Relaxed point defects in NaSbTe2 (R-3m)

Each is one defect in a periodic cell, named by the atoms that it adds and removes. Nearby atoms may have rearranged, and its site needn't be the most stable one. Unless it was free, the lattice is the bulk crystal's, which may come from another functional.

One Sb vacancy (Na16Sb15Te32), relaxed in r2SCAN+rVV10:
63
Lattice="8.7542 -5.0543 -7.4963 0 10.1085 -7.4963 0 0 22.4889" pbc="T T T"
Na 6.541 -1.222 -7.496
Na 4.377 2.527 -7.496
Na 2.213 6.276 -7.496
Te 6.53 -3.77 -5.547
Te 4.324 -0.011 -5.489
Te 2.152 3.75 -5.489
Te 6.521 3.765 -5.491
Te 0 7.54 -5.547
Sb 4.377 -2.527 -3.748
Sb 2.225 1.284 -3.742
Sb 6.636 1.385 -3.748
Sb 0 5.054 -3.748
Sb 4.517 5.054 -3.748
Te 6.583 -1.316 -2.008
Te 4.434 2.56 -1.969
Te 2.152 6.358 -2.008
Na 6.619 -3.822 -0.001
Na 0 0 0
Na 4.426 0 0
Na 2.213 3.833 0
Na 6.619 3.822 0.001
Na 0 7.643 -0.001
Te 2.224 1.284 1.949
Te 4.434 -2.56 1.969
Te 6.583 1.316 2.008
Te 4.431 5.043 2.008
Te 0 5.119 1.969
Sb 6.636 -1.385 3.748
Sb 2.225 -1.284 3.742
Sb 4.377 2.527 3.748
Sb 0 2.569 3.742
Sb 2.118 6.439 3.748
Te 0 0 5.42
Te 6.521 -3.765 5.491
Te 4.324 0.011 5.489
Te 2.172 3.739 5.489
Te 6.53 3.77 5.547
Te 0 7.53 5.491
Na 4.377 -2.527 7.496
Na 2.135 1.233 7.496
Na 6.541 1.222 7.496
Na 0 5.054 7.496
Na 4.329 5.054 7.496
Te 2.233 -1.289 9.501
Te 6.602 -1.304 9.504
Te 4.321 2.495 9.465
Te 0 2.579 9.501
Te 2.172 6.37 9.504
Sb 4.237 0 11.244
Sb 2.118 3.669 11.244
Sb 6.529 3.77 11.239
Sb 6.529 -3.77 11.25
Sb 0 7.54 11.25
Te 4.321 -2.495 13.024
Te 2.233 1.289 12.988
Te 6.602 1.304 12.985
Te 0 4.989 13.024
Te 4.431 5.066 12.985
Na 2.135 -1.233 14.993
Na 0 2.465 14.993
Te 0 0 17.069
Te 2.224 -1.284 20.539
Te 0 2.568 20.539
